Relaxed structures: R3m ZrCl2(0001) on Pm-3m CsPbBr3(100)

10 cells of ZrCl2(0001) on 3 of CsPbBr3(100), with [10-10] along [010]; the film is strained by +4.1% and +0.2% in the plane and −0.9% along its normal. The learned potential PET-MAD placed the film on the substrate, for up to three pairs of terminations. DFT then relaxed up to 6 Å on each side of the interface, with the rest of the substrate held and the rest of the film rigid, and the same atoms of each slab alone.

The interface (36 Br, 80 Cl, 12 Cs, 12 Pb and 40 Zr atoms), relaxed in r2SCAN+rVV10:
180
Lattice="5.8804 0 0 0 17.6413 0 0 0 60.48" pbc="T T F"
Br 2.912 2.928 7.037
Br 2.912 8.808 7.037
Br 2.912 14.689 7.037
Cs 5.874 5.877 7.688
Cs 5.874 11.757 7.688
Cs 5.874 17.638 7.688
Pb 2.93 2.939 9.933
Pb 2.93 8.819 9.933
Pb 2.93 14.7 9.933
Br 5.871 2.929 10.131
Br 2.921 5.877 10.127
Br 5.871 8.809 10.131
Br 2.921 11.758 10.127
Br 5.871 14.69 10.131
Br 2.921 17.638 10.127
Cs 0 0 13.006
Br 2.94 2.94 13.006
Cs 0 5.88 13.006
Br 2.94 8.821 13.006
Cs 0 11.761 13.006
Br 2.94 14.701 13.006
Br 2.94 0 15.946
Br 0 2.94 15.946
Pb 2.94 2.94 15.946
Br 2.94 5.88 15.946
Br 0 8.821 15.946
Pb 2.94 8.821 15.946
Br 2.94 11.761 15.946
Br 0 14.701 15.946
Pb 2.94 14.701 15.946
Cs 0 0 18.887
Br 2.94 2.94 18.887
Cs 0 5.88 18.887
Br 2.94 8.821 18.887
Cs 0 11.761 18.887
Br 2.94 14.701 18.887
Br 2.94 0 21.827
Br 0 2.94 21.827
Pb 2.94 2.94 21.827
Br 2.94 5.88 21.827
Br 0 8.821 21.827
Pb 2.94 8.821 21.827
Br 2.94 11.761 21.827
Br 0 14.701 21.827
Pb 2.94 14.701 21.827
Br 2.865 2.962 24.824
Br 2.867 8.828 24.828
Br 2.893 14.655 24.83
Cs 5.858 0.009 24.859
Cs 5.816 5.881 24.873
Cs 5.834 11.763 24.894
Br 2.913 0.001 27.314
Br 2.821 5.876 27.343
Br 5.838 14.715 27.34
Br 5.802 2.931 27.358
Br 5.796 8.818 27.368
Br 2.889 11.758 27.379
Pb 2.86 2.94 27.654
Pb 2.85 8.817 27.659
Pb 2.911 14.707 27.659
Cl 1.323 0.463 30.809
Cl 4.264 2.22 30.812
Cl 1.331 3.989 30.81
Cl 4.274 5.753 30.816
Cl 1.331 7.521 30.811
Cl 4.264 9.287 30.82
Cl 1.324 11.041 30.815
Cl 4.268 12.813 30.816
Cl 1.329 14.571 30.823
Cl 4.264 16.334 30.81
Zr 3.297 0.458 32.496
Zr 0.363 2.222 32.496
Zr 3.305 3.992 32.5
Zr 0.363 5.754 32.498
Zr 3.304 7.513 32.502
Zr 0.364 9.282 32.501
Zr 3.298 11.049 32.502
Zr 0.36 12.805 32.503
Zr 3.304 14.573 32.507
Zr 0.359 16.341 32.498
Cl 1.324 0.461 34.183
Cl 4.266 2.223 34.18
Cl 1.327 3.988 34.182
Cl 4.27 5.751 34.186
Cl 1.327 7.515 34.185
Cl 4.266 9.281 34.184
Cl 1.325 11.044 34.188
Cl 4.266 12.808 34.189
Cl 1.323 14.575 34.186
Cl 4.266 16.341 34.185
Cl 5.191 0.457 37.207
Cl 2.251 2.221 37.207
Cl 5.191 3.986 37.207
Cl 2.251 5.75 37.207
Cl 5.191 7.514 37.207
Cl 2.251 9.278 37.207
Cl 5.191 11.042 37.207
Cl 2.251 12.806 37.207
Cl 5.191 14.571 37.207
Cl 2.251 16.335 37.207
Zr 1.287 0.457 38.895
Zr 4.228 2.221 38.895
Zr 1.287 3.985 38.895
Zr 4.228 5.749 38.895
Zr 1.287 7.513 38.895
Zr 4.228 9.277 38.895
Zr 1.287 11.041 38.895
Zr 4.228 12.806 38.895
Zr 1.287 14.57 38.895
Zr 4.228 16.334 38.895
Cl 5.191 0.459 40.584
Cl 2.251 2.223 40.584
Cl 5.191 3.987 40.584
Cl 2.251 5.752 40.584
Cl 5.191 7.516 40.584
Cl 2.251 9.28 40.584
Cl 5.191 11.044 40.584
Cl 2.251 12.808 40.584
Cl 5.191 14.572 40.584
Cl 2.251 16.336 40.584
Cl 3.231 0.457 43.625
Cl 0.29 2.221 43.625
Cl 3.231 3.986 43.625
Cl 0.29 5.75 43.625
Cl 3.231 7.514 43.625
Cl 0.29 9.278 43.625
Cl 3.231 11.042 43.625
Cl 0.29 12.806 43.625
Cl 3.231 14.571 43.625
Cl 0.29 16.335 43.625
Zr 5.208 0.457 45.313
Zr 2.267 2.221 45.313
Zr 5.208 3.985 45.313
Zr 2.267 5.749 45.313
Zr 5.208 7.513 45.313
Zr 2.267 9.277 45.313
Zr 5.208 11.041 45.313
Zr 2.267 12.806 45.313
Zr 5.208 14.57 45.313
Zr 2.267 16.334 45.313
Cl 3.231 0.459 47.002
Cl 0.29 2.223 47.002
Cl 3.231 3.987 47.002
Cl 0.29 5.752 47.002
Cl 3.231 7.516 47.002
Cl 0.29 9.28 47.002
Cl 3.231 11.044 47.002
Cl 0.29 12.808 47.002
Cl 3.231 14.572 47.002
Cl 0.29 16.336 47.002
Cl 1.248 0.455 50.025
Cl 4.188 2.219 50.025
Cl 1.248 3.983 50.025
Cl 4.188 5.747 50.025
Cl 1.248 7.511 50.025
Cl 4.188 9.276 50.025
Cl 1.248 11.04 50.025
Cl 4.188 12.804 50.025
Cl 1.248 14.568 50.025
Cl 4.188 16.332 50.025
Zr 3.223 0.456 51.71
Zr 0.283 2.22 51.71
Zr 3.223 3.984 51.71
Zr 0.283 5.748 51.71
Zr 3.223 7.512 51.71
Zr 0.283 9.276 51.71
Zr 3.223 11.04 51.71
Zr 0.283 12.804 51.71
Zr 3.223 14.569 51.71
Zr 0.283 16.333 51.71
Cl 1.246 0.456 53.403
Cl 4.186 2.22 53.403
Cl 1.246 3.984 53.403
Cl 4.186 5.748 53.403
Cl 1.246 7.512 53.403
Cl 4.186 9.277 53.403
Cl 1.246 11.041 53.403
Cl 4.186 12.805 53.403
Cl 1.246 14.569 53.403
Cl 4.186 16.333 53.403

The strained slab of R3m ZrCl2(0001) alone (80 Cl and 40 Zr atoms), relaxed in r2SCAN+rVV10:
120
Lattice="5.8804 0 0 0 17.6413 0 0 0 35.84" pbc="T T F"
Cl 1.299 0.456 6.627
Cl 4.239 2.22 6.627
Cl 1.3 3.984 6.626
Cl 4.238 5.748 6.627
Cl 1.3 7.512 6.626
Cl 4.238 9.277 6.627
Cl 1.3 11.041 6.627
Cl 4.239 12.805 6.627
Cl 1.299 14.569 6.627
Cl 4.239 16.333 6.627
Zr 3.274 0.456 8.314
Zr 0.335 2.22 8.313
Zr 3.274 3.984 8.314
Zr 0.334 5.749 8.312
Zr 3.275 7.513 8.314
Zr 0.334 9.276 8.312
Zr 3.274 11.041 8.314
Zr 0.335 12.805 8.313
Zr 3.274 14.569 8.313
Zr 0.334 16.333 8.313
Cl 1.299 0.456 9.997
Cl 4.24 2.22 9.998
Cl 1.298 3.985 9.997
Cl 4.241 5.748 9.998
Cl 1.298 7.512 9.997
Cl 4.241 9.277 9.998
Cl 1.299 11.04 9.997
Cl 4.24 12.805 9.997
Cl 1.299 14.569 9.997
Cl 4.24 16.333 9.997
Cl 5.201 0.453 13.029
Cl 2.261 2.217 13.029
Cl 5.201 3.982 13.029
Cl 2.261 5.746 13.029
Cl 5.201 7.51 13.029
Cl 2.261 9.274 13.029
Cl 5.201 11.038 13.029
Cl 2.261 12.802 13.029
Cl 5.201 14.566 13.029
Cl 2.261 16.33 13.029
Zr 1.298 0.452 14.717
Zr 4.238 2.217 14.717
Zr 1.298 3.981 14.717
Zr 4.238 5.745 14.717
Zr 1.298 7.509 14.717
Zr 4.238 9.273 14.717
Zr 1.298 11.037 14.717
Zr 4.238 12.801 14.717
Zr 1.298 14.565 14.717
Zr 4.238 16.33 14.717
Cl 5.201 0.455 16.406
Cl 2.261 2.219 16.406
Cl 5.201 3.983 16.406
Cl 2.261 5.747 16.406
Cl 5.201 7.511 16.406
Cl 2.261 9.275 16.406
Cl 5.201 11.04 16.406
Cl 2.261 12.804 16.406
Cl 5.201 14.568 16.406
Cl 2.261 16.332 16.406
Cl 3.241 0.453 19.447
Cl 0.301 2.217 19.447
Cl 3.241 3.982 19.447
Cl 0.301 5.746 19.447
Cl 3.241 7.51 19.447
Cl 0.301 9.274 19.447
Cl 3.241 11.038 19.447
Cl 0.301 12.802 19.447
Cl 3.241 14.566 19.447
Cl 0.301 16.33 19.447
Zr 5.218 0.452 21.135
Zr 2.278 2.217 21.135
Zr 5.218 3.981 21.135
Zr 2.278 5.745 21.135
Zr 5.218 7.509 21.135
Zr 2.278 9.273 21.135
Zr 5.218 11.037 21.135
Zr 2.278 12.801 21.135
Zr 5.218 14.565 21.135
Zr 2.278 16.33 21.135
Cl 3.241 0.455 22.824
Cl 0.301 2.219 22.824
Cl 3.241 3.983 22.824
Cl 0.301 5.747 22.824
Cl 3.241 7.511 22.824
Cl 0.301 9.275 22.824
Cl 3.241 11.04 22.824
Cl 0.301 12.804 22.824
Cl 3.241 14.568 22.824
Cl 0.301 16.332 22.824
Cl 1.258 0.451 25.847
Cl 4.199 2.215 25.847
Cl 1.258 3.979 25.847
Cl 4.199 5.743 25.847
Cl 1.258 7.507 25.847
Cl 4.199 9.271 25.847
Cl 1.258 11.036 25.847
Cl 4.199 12.8 25.847
Cl 1.258 14.564 25.847
Cl 4.199 16.328 25.847
Zr 3.233 0.451 27.532
Zr 0.293 2.215 27.532
Zr 3.233 3.98 27.532
Zr 0.293 5.744 27.532
Zr 3.233 7.508 27.532
Zr 0.293 9.272 27.532
Zr 3.233 11.036 27.532
Zr 0.293 12.8 27.532
Zr 3.233 14.564 27.532
Zr 0.293 16.328 27.532
Cl 1.256 0.452 29.225
Cl 4.196 2.216 29.225
Cl 1.256 3.98 29.225
Cl 4.196 5.744 29.225
Cl 1.256 7.508 29.225
Cl 4.196 9.272 29.225
Cl 1.256 11.036 29.225
Cl 4.196 12.801 29.225
Cl 1.256 14.565 29.225
Cl 4.196 16.329 29.225

The interface (36 Br, 80 Cl, 12 Cs, 12 Pb and 40 Zr atoms), relaxed in r2SCAN+rVV10:
180
Lattice="5.8804 0 0 0 17.6413 0 0 0 60.48" pbc="T T F"
Pb 2.93 2.936 7.099
Pb 2.93 8.816 7.099
Pb 2.93 14.697 7.099
Br 5.873 2.933 7.465
Br 2.932 5.874 7.465
Br 5.873 8.814 7.465
Br 2.932 11.754 7.465
Br 5.873 14.694 7.465
Br 2.932 17.635 7.465
Br 2.932 2.935 9.928
Cs 5.879 5.877 9.947
Br 2.932 8.816 9.928
Cs 5.879 11.757 9.947
Br 2.932 14.696 9.928
Cs 5.879 17.638 9.947
Br 2.94 0 12.924
Br 0 2.94 12.924
Pb 2.94 2.94 12.924
Br 2.94 5.88 12.924
Br 0 8.821 12.924
Pb 2.94 8.821 12.924
Br 2.94 11.761 12.924
Br 0 14.701 12.924
Pb 2.94 14.701 12.924
Cs 0 0 15.864
Br 2.94 2.94 15.864
Cs 0 5.88 15.864
Br 2.94 8.821 15.864
Cs 0 11.761 15.864
Br 2.94 14.701 15.864
Br 2.94 0 18.805
Br 0 2.94 18.805
Pb 2.94 2.94 18.805
Br 2.94 5.88 18.805
Br 0 8.821 18.805
Pb 2.94 8.821 18.805
Br 2.94 11.761 18.805
Br 0 14.701 18.805
Pb 2.94 14.701 18.805
Cs 0 0 21.745
Br 2.94 2.94 21.745
Cs 0 5.88 21.745
Br 2.94 8.821 21.745
Cs 0 11.761 21.745
Br 2.94 14.701 21.745
Br 2.942 11.768 24.563
Br 2.95 0.001 24.661
Br 0.014 2.95 24.685
Br 0.032 8.766 24.704
Br 5.816 14.71 24.669
Pb 2.956 2.934 24.77
Br 2.909 5.887 24.838
Pb 2.976 8.847 24.777
Pb 2.867 14.701 24.775
Cs 0.039 0.01 27.112
Cs 5.806 5.807 27.139
Cs 0.118 11.718 27.109
Br 3.012 2.832 27.68
Br 3.052 9.094 27.679
Br 2.61 14.693 27.684
Cl 4.255 0.614 30.758
Cl 1.303 2.378 30.782
Cl 4.262 4.153 30.78
Cl 1.317 5.906 30.763
Cl 4.26 7.661 30.777
Cl 1.302 9.436 30.78
Cl 4.256 11.2 30.758
Cl 1.311 12.957 30.765
Cl 4.269 14.729 30.781
Cl 1.312 16.498 30.764
Zr 3.286 9.434 32.449
Zr 3.292 12.965 32.449
Zr 0.348 0.615 32.458
Zr 3.287 2.38 32.452
Zr 0.349 4.141 32.464
Zr 3.293 5.907 32.463
Zr 0.348 7.673 32.462
Zr 0.347 11.199 32.458
Zr 0.352 14.727 32.455
Zr 3.292 16.489 32.45
Cl 4.25 0.614 34.136
Cl 1.316 2.376 34.144
Cl 4.253 4.139 34.145
Cl 1.314 5.908 34.144
Cl 4.252 7.675 34.144
Cl 1.316 9.436 34.142
Cl 4.249 11.199 34.136
Cl 1.317 12.964 34.137
Cl 4.256 14.727 34.138
Cl 1.317 16.491 34.137
Cl 2.249 0.613 37.164
Cl 5.189 2.377 37.164
Cl 2.249 4.142 37.164
Cl 5.189 5.906 37.164
Cl 2.249 7.67 37.164
Cl 5.189 9.434 37.164
Cl 2.249 11.198 37.164
Cl 5.189 12.962 37.164
Cl 2.249 14.726 37.164
Cl 5.189 16.491 37.164
Zr 4.226 0.613 38.852
Zr 1.286 2.377 38.852
Zr 4.226 4.141 38.852
Zr 1.286 5.905 38.852
Zr 4.226 7.669 38.852
Zr 1.286 9.433 38.852
Zr 4.226 11.197 38.852
Zr 1.286 12.961 38.852
Zr 4.226 14.726 38.852
Zr 1.286 16.49 38.852
Cl 2.249 0.615 40.541
Cl 5.189 2.379 40.541
Cl 2.249 4.143 40.541
Cl 5.189 5.907 40.541
Cl 2.249 7.672 40.541
Cl 5.189 9.436 40.541
Cl 2.249 11.2 40.541
Cl 5.189 12.964 40.541
Cl 2.249 14.728 40.541
Cl 5.189 16.492 40.541
Cl 0.289 0.613 43.582
Cl 3.229 2.377 43.582
Cl 0.289 4.142 43.582
Cl 3.229 5.906 43.582
Cl 0.289 7.67 43.582
Cl 3.229 9.434 43.582
Cl 0.289 11.198 43.582
Cl 3.229 12.962 43.582
Cl 0.289 14.726 43.582
Cl 3.229 16.491 43.582
Zr 2.265 0.613 45.269
Zr 5.206 2.377 45.269
Zr 2.265 4.141 45.269
Zr 5.206 5.905 45.269
Zr 2.265 7.669 45.269
Zr 5.206 9.433 45.269
Zr 2.265 11.197 45.269
Zr 5.206 12.961 45.269
Zr 2.265 14.726 45.269
Zr 5.206 16.49 45.269
Cl 0.289 0.615 46.959
Cl 3.229 2.379 46.959
Cl 0.289 4.143 46.959
Cl 3.229 5.907 46.959
Cl 0.289 7.672 46.959
Cl 3.229 9.436 46.959
Cl 0.289 11.2 46.959
Cl 3.229 12.964 46.959
Cl 0.289 14.728 46.959
Cl 3.229 16.492 46.959
Cl 4.186 0.611 49.982
Cl 1.246 2.375 49.982
Cl 4.186 4.139 49.982
Cl 1.246 5.903 49.982
Cl 4.186 7.667 49.982
Cl 1.246 9.431 49.982
Cl 4.186 11.196 49.982
Cl 1.246 12.96 49.982
Cl 4.186 14.724 49.982
Cl 1.246 16.488 49.982
Zr 0.281 0.611 51.667
Zr 3.221 2.376 51.667
Zr 0.281 4.14 51.667
Zr 3.221 5.904 51.667
Zr 0.281 7.668 51.667
Zr 3.221 9.432 51.667
Zr 0.281 11.196 51.667
Zr 3.221 12.96 51.667
Zr 0.281 14.725 51.667
Zr 3.221 16.489 51.667
Cl 4.184 0.612 53.36
Cl 1.244 2.376 53.36
Cl 4.184 4.14 53.36
Cl 1.244 5.904 53.36
Cl 4.184 7.668 53.36
Cl 1.244 9.432 53.36
Cl 4.184 11.197 53.36
Cl 1.244 12.961 53.36
Cl 4.184 14.725 53.36
Cl 1.244 16.489 53.36
